Relaxed point defects in BaKPd6 (P-6m2)

Each is one defect in a periodic cell, named by the atoms that it adds and removes. Nearby atoms may have rearranged, and its site needn't be the most stable one. Unless it was free, the lattice is the bulk crystal's, which may come from another functional.

One interstitial C atom (Ba9CK9Pd54, net moment 0.7 μB), relaxed in r2SCAN with the lattice free:
73
Lattice="-8.4198 -4.8612 0 8.4198 -4.8612 0 0 0 17.7444" pbc="T T T"
Pd 0.002 -9.715 0.007
Pd -2.794 -8.099 0.007
Pd 2.797 -8.099 0.007
Pd -2.796 -4.87 0.007
Pd 2.799 -4.87 0.007
Pd 0.002 -3.257 0.007
Ba -2.805 -1.624 0.006
Ba 2.808 -1.624 0.006
Pd -1.403 -8.91 2.182
Pd -2.801 -6.489 2.182
Pd 2.804 -6.489 2.182
Pd -1.396 -4.056 2.182
Pd 1.399 -4.056 2.182
Pd -7.014 -4.049 2.182
Pd -4.221 -4.047 2.169
Pd 4.224 -4.047 2.169
Pd 0.002 -1.639 2.169
K 0.002 -6.485 3.742
K -2.805 -1.624 3.704
K 2.808 -1.624 3.704
Pd -2.819 -4.857 4.398
Pd 2.822 -4.857 4.398
Pd 0.002 -0.02 4.398
Ba -2.778 -8.09 5.128
Ba 2.781 -8.09 5.128
Ba 0.002 -3.275 5.128
Pd -4.226 -5.674 6.634
Pd 4.229 -5.674 6.634
Pd -2.814 -3.229 6.634
Pd 2.817 -3.229 6.634
Pd -1.41 -0.829 6.634
Pd 1.413 -0.829 6.634
Pd 0.002 -8.131 6.699
Pd -1.424 -5.662 6.699
Pd 1.427 -5.662 6.699
K -2.735 -8.065 8.838
K 2.738 -8.065 8.838
Pd -3.022 -4.739 8.831
Pd 3.026 -4.739 8.831
K 0.002 -3.325 8.838
Pd -2.805 -1.624 8.835
Pd 2.808 -1.624 8.835
Pd 0.002 -0.254 8.831
Pd 0.002 -6.485 8.85
C 0.002 -6.485 10.8
Pd 0.002 -8.362 10.983
Pd -1.624 -5.546 10.983
Pd 1.627 -5.546 10.983
Pd -4.302 -5.618 11.057
Pd 4.306 -5.618 11.057
Pd -2.901 -3.191 11.057
Pd 2.904 -3.191 11.057
Pd -1.4 -0.923 11.057
Pd 1.403 -0.923 11.057
Ba -2.802 -8.103 12.662
Ba -5.615 -3.242 12.662
Ba 0.002 -3.248 12.662
Pd -2.85 -4.839 13.336
Pd 2.853 -4.839 13.336
Pd 0.002 -0.055 13.336
K 0.002 -6.485 13.973
K -2.805 -1.624 14.054
K 2.808 -1.624 14.054
Pd -1.398 -8.911 15.57
Pd 1.402 -8.911 15.57
Pd -2.799 -6.485 15.57
Pd 2.802 -6.485 15.57
Pd -1.399 -4.06 15.57
Pd 1.402 -4.06 15.57
Pd -4.219 -4.048 15.596
Pd 4.222 -4.048 15.596
Pd 0.002 -1.636 15.596
Ba 0.002 -6.485 17.74
